Relaxed point defects in InCd3SbTe3 (R3m)

Each is one defect in a periodic cell, named by the atoms that it adds and removes. Nearby atoms may have rearranged, and its site needn't be the most stable one. Unless it was free, the lattice is the bulk crystal's, which may come from another functional.

One Cd vacancy (Cd23In8Sb8Te24, net moment 0.9 μB), relaxed in r2SCAN+rVV10:
63
Lattice="-9.2466 5.3385 7.5119 -9.2466 -5.3385 -7.5119 -18.4932 -10.677 7.5119" pbc="T T T"
Sb -9.249 -5.277 -4.599
In -13.779 -2.644 -3.651
In -4.667 -2.644 -3.625
Te -9.265 -2.606 -0.986
Te -23.083 -10.67 -0.929
Sb -18.515 -10.689 -0.879
Te -20.816 -6.697 -0.939
Te -16.115 -6.712 -0.945
Sb -4.637 -2.661 -0.864
Te -18.478 -2.648 -0.939
Sb -13.87 -2.644 -0.879
Cd -11.597 -3.983 -0.081
Cd -6.934 -3.972 -0.074
Cd -18.467 -8.068 -0.044
Cd -16.116 -3.997 -0.044
In -23.115 -8.017 0.152
In -18.484 0.004 0.152
Te -25.456 -11.996 2.806
Te -20.843 -12.029 2.796
Te -18.422 -8.006 2.823
Te -16.147 -4.066 2.823
Te -20.745 -4.039 2.792
Te -11.486 -4 2.785
Te -13.874 0.042 2.796
Te -4.614 0.029 2.788
Sb -23.171 -8.036 2.913
Sb -9.251 0.002 2.865
Cd -27.919 -13.267 3.64
Cd -25.587 -9.227 3.64
Cd -20.841 -9.309 3.689
Cd -23.105 -5.388 3.683
Cd -13.754 -5.406 3.732
Cd -20.756 -1.32 3.683
Cd -16.229 -1.32 3.689
Cd -11.525 -1.298 3.71
Cd -6.971 -1.314 3.688
Cd -9.262 2.622 3.71
In -27.716 -5.43 3.861
In -18.462 -5.356 3.931
Te -30.028 -9.356 6.275
Te -25.493 -9.358 6.525
Te -23.086 -5.333 6.543
Te -20.794 -1.364 6.543
Te -34.664 -9.375 6.582
Te -20.771 -9.353 6.558
Te -16.155 -1.358 6.558
Sb -18.516 -5.325 6.686
Cd -32.221 -10.668 7.442
Cd -23.144 -10.694 7.438
Cd -29.988 -6.801 7.442
Cd -25.466 -6.65 7.431
Cd -11.6 1.359 7.446
Cd -16.223 -6.649 7.457
In -27.867 -10.603 7.603
Cd -20.759 -6.685 7.602
Cd -18.46 -2.703 7.602
In -23.054 -2.705 7.664
Te -25.395 -6.738 10.297
Te -16.202 1.312 10.3
Te -20.924 -6.387 10.395
Te -18.801 -2.709 10.395
Sb -22.974 -2.751 10.452
Cd -25.312 -4.071 11.244
